Relaxed structures from a DFT study of an O vacancy near the interface of La-doped HfO2/SiO2 on Si(001)

They can include metastable forms and reference structures, such as a clean host or a free molecule. Learned potentials proposed many of the starting structures, and made any amorphous part.

A reaction's end (H6Hf29La4O127Si122), relaxed in r2SCAN:
288
Lattice="10.8885 0 0 0 10.8885 0 -0.2157 0.2866 38.3443" pbc="T T T"
Si 7.339 1.507 0.127
Si 6.422 6.612 0.309
Si 3.548 9.488 0.261
Si 9.246 3.977 0.444
Si 1.633 7.02 0.43
Si 4.29 4.356 0.488
Si 9.936 10.045 0.473
Si 0.68 0.968 0.586
Si 5.522 2.636 1.479
Si 5.313 8.338 1.499
Si 10.871 8.219 1.631
Si 8.01 5.517 1.685
Si 2.497 0.048 1.751
Si 8.244 0.101 1.777
Si 10.752 2.79 1.799
Si 2.767 5.533 1.829
Si 4.031 1.426 2.921
Si 6.725 9.607 2.942
Si 6.721 4.067 3.021
Si 9.439 6.888 2.973
Si 1.312 4.155 3.062
Si 4.077 6.991 3.083
Si 1.252 9.543 3.147
Si 9.438 1.494 3.229
Si 5.362 0.07 4.335
Si 8.082 8.246 4.344
Si 2.696 2.779 4.369
Si 5.397 5.515 4.372
Si 10.804 5.533 4.374
Si 10.814 0.066 4.482
Si 8.048 2.829 4.51
Si 2.664 8.243 4.477
Si 4.013 4.172 5.741
Si 6.769 6.865 5.747
Si 1.335 1.43 5.782
Si 6.683 1.419 5.784
Si 9.465 4.194 5.79
Si 1.277 6.865 5.78
Si 4.035 9.626 5.776
Si 9.423 9.587 5.77
Si 8.077 0.062 7.124
Si 5.348 2.812 7.133
Si 10.831 2.807 7.119
Si 2.647 5.503 7.123
Si 5.393 8.235 7.107
Si 10.81 8.248 7.129
Si 2.683 0.078 7.159
Si 8.118 5.543 7.159
Si 9.449 1.434 8.472
Si 4.009 1.459 8.522
Si 1.296 4.155 8.496
Si 6.736 4.161 8.494
Si 4.022 6.874 8.473
Si 9.473 6.905 8.518
Si 1.299 9.598 8.503
Si 6.736 9.598 8.493
Si -0.052 0.108 9.846
Si 5.403 0.102 9.849
Si 2.629 2.799 9.875
Si 8.071 2.769 9.854
Si -0.045 5.533 9.851
Si 5.379 5.527 9.859
Si 2.667 8.217 9.858
Si 8.098 8.257 9.863
Si 9.468 4.141 11.148
Si 4.011 4.146 11.209
Si 6.751 6.887 11.227
Si 4.046 9.619 11.168
Si 9.454 9.654 11.186
Si 6.708 1.446 11.294
Si 1.28 1.46 11.27
Si 1.327 6.846 11.256
Si 8.11 5.444 12.517
Si -0.068 8.283 12.498
Si 2.717 10.968 12.549
Si 8.137 0.108 12.621
Si 10.772 2.855 12.607
Si 2.685 5.435 12.637
Si 5.404 8.301 12.557
Si 5.278 2.801 12.658
Si 9.504 6.833 13.784
Si 1.304 9.645 13.843
Si 6.714 4.164 13.943
Si 4.07 6.894 13.876
Si 9.428 1.526 14.025
Si 6.777 9.636 13.977
Si 3.916 1.425 14.105
Si 1.302 4.068 14.075
Si 0.318 0.462 15.095
Si 7.974 7.952 15.117
Si 2.486 8.072 15.11
Si 5.661 5.821 15.228
Si 0.246 5.852 15.171
Si 5.625 0.323 15.321
Si 1.985 2.171 15.419
Si 7.789 2.644 15.385
O 1.367 6.974 15.577
O 6.836 6.903 15.669
O 6.706 1.469 15.794
O 8.931 8.44 16.366
H -0.069 10.842 16.429
H 5.059 5.274 16.471
O 3.167 8.635 16.478
O 10.536 5.434 16.629
O 8.25 3.429 16.745
O 5.035 10.52 16.68
O 2.016 2.348 17.088
Si 3.794 9.787 17.406
O 2.642 10.834 17.774
Si 8.893 8.335 17.968
Si 10.539 5.655 18.209
Si 1.881 1.265 18.323
Si 8.152 3.93 18.293
O 7.244 5.274 18.435
O 7.391 7.939 18.384
O 0.323 0.839 18.605
O 9.883 7.135 18.587
O 9.388 9.735 18.577
O 9.64 4.439 18.79
O 4.344 9.101 18.755
O 1.118 5.661 18.904
O 7.575 2.693 19.136
Si 6.856 6.637 19.227
O 5.227 6.675 19.242
Si 10.305 10.718 19.494
O 2.501 1.755 19.727
Si 4.321 7.884 19.822
O 2.834 7.276 20.142
Si 2.061 5.844 20.216
O 0.396 9.627 20.267
O 6.238 0.893 20.355
O 3.193 4.726 20.351
O 9.438 0.606 20.581
Si 6.759 2.528 20.567
O 5.205 3.131 20.648
O 7.464 6.855 20.702
H 7.242 4.07 20.914
O 2.998 10.013 20.876
O 5.183 8.525 21.071
O 0.588 3.113 21.318
H 9.578 4.887 21.268
Hf 4.931 10.665 21.267
Si 4.305 4.196 21.427
La 9.973 7.586 21.445
O 0.962 5.718 21.476
Si 1.533 9.828 21.468
Hf 2.16 1.968 21.678
O 8.418 9.217 21.686
Si -0.032 4.431 21.916
O 7.579 2.159 22.005
Hf 8.361 0.296 22.216
O 5.179 5.339 22.183
O 1.153 0.311 22.286
O 3.952 1.035 22.398
Hf 6.848 8.159 22.355
O 1.213 8.542 22.355
O 3.378 3.476 22.568
O 6.257 10.345 22.788
La 7.64 4.326 23.103
O 8.008 6.702 23.102
O 10.368 4.232 23.438
O 2.778 6.74 23.544
O 9.665 0.442 23.625
O 10.307 7.489 23.731
O 5.358 7.982 23.826
Hf 4.581 6.216 23.917
O 1.877 2.047 24.005
O 5.708 2.81 24.17
Hf 3.94 1.88 24.251
Hf 1.296 7.778 24.326
O 7.621 8.983 24.402
Hf 0.513 0.725 24.598
O 6.357 5.303 24.758
O 1.414 9.814 24.889
Hf 8.736 7.428 24.98
O 4.109 10.868 24.981
Hf 5.864 9.77 25.062
O 0.929 5.876 25.25
Hf 10.732 4.209 25.494
O 9.06 5.435 25.551
O 10.31 2.136 25.682
O 4.177 5.613 25.844
Hf 5.832 3.785 25.973
O 4.113 2.661 26.228
O 2.3 7.829 26.22
O 9.881 8.395 26.306
O 4.822 8.67 26.44
O 7.643 3.137 26.479
Hf 2.789 9.807 26.5
O 6.596 10.93 26.518
O 1.789 0.795 26.668
O 1.521 3.905 26.798
Hf 2.317 5.847 26.756
O 7.46 7.303 26.842
Hf 5.407 6.901 27.314
Hf 9.119 1.967 27.42
O 9.909 4.064 27.459
Hf 8.264 5.36 27.506
O 6.248 5.041 27.572
O 9.631 10.892 27.694
Hf 3.069 1.935 27.807
O 4.004 10.859 27.905
Hf 8.964 8.691 28.007
O 3.774 6.013 28.245
O 1.051 6.095 28.346
Hf 6.094 0.324 28.423
O 1.697 9.503 28.364
O 9.227 6.706 28.688
O 10.693 2.113 28.768
Hf 0.629 4.035 28.8
O 7.554 1.741 28.871
O 7.36 9.598 28.941
O 4.983 2.105 28.992
O 2.473 3.371 29.143
Hf 0.3 11.005 29.091
O 5.731 7.293 29.24
O 8.11 4.526 29.396
O 2.206 0.893 29.536
O 10.317 9.121 29.459
Hf 1.135 7.698 29.667
O 3.183 8.009 29.823
Hf 3.214 10.022 29.927
Hf 6.666 3.275 30.067
O 5.221 10.226 30.092
Hf 4.121 6.177 30.197
O 5.088 4.434 30.47
O -0.074 4.628 30.639
Hf 6.449 8.663 30.599
O 2.159 5.778 30.791
Hf 9.061 5.88 30.765
O 8.086 7.626 30.825
O 10.703 7.121 30.992
O -0.133 0.516 31.106
La 3.565 2.332 31.112
O 1.454 9.236 31.161
O 6.094 2.004 31.597
O 1.167 2.889 31.703
O 5.116 7.435 31.7
O 7.811 4.294 31.809
Si 1.329 4.674 31.77
O 3.322 10.881 31.818
La 9.762 8.944 31.967
Si 0.021 1.778 32.116
O 9.421 2.362 32.218
O 7.236 9.599 32.423
O 2.93 4.299 32.502
O 9.245 6.554 32.899
Si 8.462 3.401 33.002
Hf 2.269 9.687 33.023
O 0.655 5.239 33.119
Si 6.021 1.965 33.224
Si 4.625 7.435 33.264
O 3.092 7.924 33.301
O 0.489 1.317 33.624
O 4.811 3.035 33.564
Si 3.968 4.45 33.736
O 4.788 5.861 33.693
O 5.751 0.461 33.758
Si 10.133 5.61 33.835
O 0.287 9.714 33.846
Si 6.464 9.866 33.837
O 7.376 2.55 33.851
O 9.314 4.226 34.079
O 5.491 8.565 34.054
O 3.042 10.656 34.582
Si 0.027 11.083 34.73
O 9.406 0.532 35.217
O 3.253 4.45 35.156
O 7.375 9.895 35.19
O 10.494 6.184 35.297
Si 2.607 0.408 35.974
O 2.749 2.025 35.984
O 0.982 11.021 36.036
Si 8.233 10.825 36.207
Si 2.501 3.586 36.281
O 0.954 4.073 36.298
Si 0.091 5.415 36.632
O 7.246 0.988 37
O 3.453 10.643 37.207
O 9.038 9.971 37.336
O 0.957 6.492 37.45
H 6.846 7.416 37.417
O 9.692 4.988 37.494
H 0.829 1.808 37.618
O 3.167 3.942 37.69
O 8.022 3.123 38.184
O 5.093 5.761 38.181
O 2.409 8.48 38.209

A reaction's end (H6Hf29La4O127Si122), relaxed in r2SCAN:
288
Lattice="10.8885 0 0 0 10.8885 0 -0.2157 0.2866 38.3443" pbc="T T T"
Si 7.337 1.507 0.154
Si 6.443 6.615 0.323
Si 3.559 9.485 0.267
Si 9.246 3.974 0.467
Si 4.304 4.36 0.479
Si 1.643 7.019 0.453
Si 9.932 10.037 0.488
Si 0.679 0.958 0.593
Si 5.522 2.636 1.486
Si 5.325 8.336 1.508
Si 10.877 8.216 1.646
Si 8.015 5.513 1.709
Si 2.502 0.042 1.756
Si 8.25 0.098 1.797
Si 10.76 2.782 1.809
Si 2.782 5.524 1.836
Si 4.038 1.418 2.926
Si 6.725 4.059 3.034
Si 9.452 6.88 2.987
Si 6.735 9.599 2.955
Si 1.325 4.145 3.068
Si 4.092 6.981 3.09
Si 9.451 1.487 3.243
Si 1.264 9.537 3.156
Si 5.371 0.063 4.34
Si 2.707 2.77 4.377
Si 5.408 5.506 4.384
Si 10.818 5.523 4.379
Si 8.094 8.237 4.355
Si 10.827 0.058 4.494
Si 8.058 2.821 4.519
Si 2.677 8.232 4.482
Si 4.025 4.161 5.749
Si 1.349 1.421 5.791
Si 6.695 1.407 5.789
Si 9.479 4.184 5.794
Si 1.291 6.853 5.785
Si 6.782 6.854 5.756
Si 4.05 9.614 5.78
Si 9.436 9.576 5.778
Si 5.361 2.798 7.137
Si 10.845 2.798 7.123
Si 2.659 5.491 7.129
Si 5.407 8.224 7.113
Si 10.824 8.234 7.133
Si 8.089 10.939 7.129
Si 2.699 0.065 7.163
Si 8.133 5.53 7.163
Si 4.026 1.442 8.525
Si 9.465 1.422 8.471
Si 1.312 4.141 8.504
Si 6.753 4.145 8.494
Si 4.035 6.862 8.475
Si 9.49 6.889 8.52
Si 1.316 9.583 8.503
Si 6.753 9.584 8.501
Si -0.032 0.097 9.838
Si 5.418 0.086 9.856
Si 2.648 2.779 9.879
Si 8.088 2.754 9.854
Si -0.029 5.521 9.856
Si 5.392 5.51 9.853
Si 2.681 8.203 9.862
Si 8.117 8.239 9.866
Si 9.488 4.122 11.146
Si 4.031 4.128 11.208
Si 6.761 6.866 11.22
Si 4.059 9.603 11.175
Si 9.484 9.639 11.174
Si 1.301 1.436 11.271
Si 6.727 1.43 11.295
Si 1.343 6.833 11.262
Si 8.122 5.425 12.503
Si -0.039 8.286 12.503
Si 10.798 2.834 12.601
Si 2.699 5.411 12.633
Si 5.414 8.275 12.555
Si 2.731 10.947 12.565
Si 8.163 10.969 12.602
Si 5.301 2.788 12.662
Si 9.507 6.834 13.748
Si 6.744 4.145 13.948
Si 4.081 6.863 13.875
Si 1.336 9.624 13.887
Si 9.462 1.489 14.002
Si 6.803 9.61 13.953
Si 3.932 1.416 14.106
Si 1.322 4.045 14.076
Si 0.342 0.454 15.119
Si 0.237 5.838 15.118
Si 7.976 7.922 15.113
Si 2.509 8.02 15.143
Si 5.671 5.793 15.227
Si 5.653 0.297 15.282
Si 2.013 2.159 15.447
Si 7.83 2.595 15.351
O 1.361 6.938 15.592
O 6.826 6.894 15.678
O 6.733 1.437 15.776
O 8.924 8.387 16.37
H 5.058 5.237 16.46
O 10.419 5.42 16.529
O 3.23 8.528 16.524
H -0.072 10.863 16.455
O 5.078 10.457 16.629
O 8.335 3.325 16.73
O 2.065 2.326 17.121
Si 3.838 9.754 17.372
O 2.663 10.788 17.674
Si 8.98 8.316 17.971
Si 10.578 5.637 18.103
Si 8.221 3.947 18.217
Si 1.968 1.209 18.333
O 7.309 5.288 18.259
O 9.988 7.118 18.548
O 7.515 7.95 18.53
O 9.49 9.74 18.487
O 1.226 5.574 18.601
O 0.427 0.792 18.684
O 9.687 4.449 18.767
O 4.394 9.183 18.789
O 5.291 6.679 19.062
O 7.594 2.83 19.177
Si 6.913 6.572 19.176
Si 10.366 10.652 19.505
O 2.681 1.603 19.727
Si 4.37 7.832 19.712
O 5.781 0.978 19.872
Si 2.138 5.779 19.92
O 2.877 7.222 19.903
O 3.286 4.659 20.052
Si 6.609 2.27 20.327
O 0.372 9.515 20.302
O 9.437 0.55 20.53
O 5.617 3.538 20.726
O 7.435 6.523 20.7
O 5.182 8.425 20.999
O 2.929 9.803 20.963
Hf 4.8 10.583 21.041
O 0.651 3.064 21.175
O 1.075 5.695 21.179
Si 4.27 4.279 21.29
La 9.97 7.448 21.515
H 9.749 4.833 21.624
Si 1.455 9.716 21.555
Hf 2.167 1.875 21.666
O 7.485 2.062 21.682
O 8.506 9.152 21.665
Si 0.286 4.411 21.924
O 4.879 5.55 22.091
Hf 8.413 0.254 22.199
O 1.115 0.252 22.265
O 4.005 0.954 22.309
O 3.402 3.417 22.33
Hf 6.794 8.272 22.342
O 6.352 10.385 22.315
O 1.067 8.49 22.495
La 7.25 4.479 22.665
O 7.853 6.769 23.111
O 0.482 4.359 23.483
O 9.69 0.465 23.637
O 2.562 6.731 23.787
O 10.187 7.311 23.773
O 5.267 8.094 23.812
O 2.011 1.925 23.922
H 9.042 3.713 23.906
Hf 4.431 6.341 23.933
O 5.751 2.725 24.03
Hf 4.03 1.752 24.22
O 7.526 9.123 24.284
O 6.173 5.24 24.511
Hf 0.541 0.772 24.638
Hf 1.079 7.777 24.554
Hf 8.584 7.505 24.975
O 1.36 9.832 24.968
O 4.206 10.795 24.979
Hf 10.365 4.254 25.236
Hf 5.832 9.668 25.299
O 8.825 5.555 25.584
O 0.656 5.9 25.576
O 10.375 2.194 25.706
Hf 5.935 3.733 25.83
O 4.151 5.751 25.87
O 4.243 2.608 26.181
O 9.831 8.472 26.211
O 7.641 2.967 26.381
O 2.188 7.846 26.362
O 1.843 0.86 26.634
O 4.7 8.628 26.558
Hf 2.73 9.819 26.595
O 6.646 10.835 26.66
Hf 2.263 5.796 26.776
O 7.352 7.499 26.798
O 1.779 3.787 27.002
Hf 9.112 2.009 27.409
O 9.876 4.124 27.426
O 6.327 5.069 27.395
Hf 5.327 6.847 27.371
Hf 8.313 5.506 27.572
O 9.646 10.934 27.684
Hf 3.026 2.109 27.792
O 4.004 10.88 27.931
Hf 8.948 8.864 27.965
O 3.751 5.921 28.303
O 1.033 6.081 28.401
O 1.637 9.567 28.391
Hf 6.054 0.379 28.516
O 9.19 6.891 28.682
O 10.652 2.153 28.813
Hf 0.615 4.049 28.801
O 7.552 1.804 28.902
O 4.958 2.164 29.026
O 7.372 9.645 29.048
Hf 0.285 11.076 29.163
O 5.724 7.255 29.29
O 2.434 3.409 29.354
O 8.081 4.633 29.427
O 2.198 0.935 29.509
O 10.27 9.205 29.485
Hf 1.11 7.72 29.669
O 3.179 8.04 29.735
Hf 3.195 10.051 29.926
Hf 6.68 3.319 30.114
O 5.2 10.252 30.143
Hf 4.07 6.184 30.251
O 5.121 4.486 30.498
Hf 6.416 8.656 30.62
O -0.061 4.652 30.669
Hf 9.051 5.912 30.839
O 2.103 5.928 30.851
O 8.025 7.601 30.93
O 10.652 7.175 30.996
La 3.555 2.339 31.139
O -0.086 0.554 31.183
O 1.456 9.232 31.16
O 6.107 2.037 31.632
O 5.04 7.478 31.737
O 1.167 2.939 31.826
O 7.843 4.297 31.846
Si 1.327 4.73 31.781
O 3.282 10.897 31.828
La 9.716 8.992 31.968
Si 0.037 1.815 32.204
O 9.411 2.339 32.29
O 2.977 4.397 32.438
O 7.208 9.627 32.447
O 9.253 6.556 32.943
Hf 2.233 9.702 33.032
Si 8.473 3.407 33.054
O 0.683 5.284 33.154
Si 6.013 2.005 33.257
Si 4.583 7.473 33.309
O 3.047 7.948 33.368
O 4.798 3.076 33.582
O 0.494 1.339 33.709
Si 3.953 4.492 33.73
O 5.738 0.502 33.792
O 4.773 5.904 33.757
O 7.358 2.596 33.905
Si 10.157 5.622 33.871
O 0.254 9.731 33.859
Si 6.438 9.898 33.858
O 9.349 4.229 34.115
O 5.455 8.607 34.085
O 3.027 10.67 34.588
Si 0.017 11.082 34.777
O 3.161 4.443 35.107
O 7.358 9.913 35.208
O 9.401 0.541 35.27
O 10.504 6.193 35.337
Si 2.601 0.4 35.989
O 2.73 2.018 36.016
O 0.981 10.985 36.077
Si 8.217 10.825 36.235
Si 2.483 3.584 36.279
O 0.933 4.058 36.356
Si 0.086 5.414 36.666
O 7.232 0.986 37.033
O 3.465 10.635 37.214
H 6.877 7.419 37.436
O 9.015 9.958 37.364
O 9.679 5.005 37.525
O 0.962 6.483 37.484
H 0.822 1.804 37.627
O 3.206 3.968 37.654
O 8.024 3.12 38.208
O 5.116 5.766 38.193
O 2.421 8.474 38.227
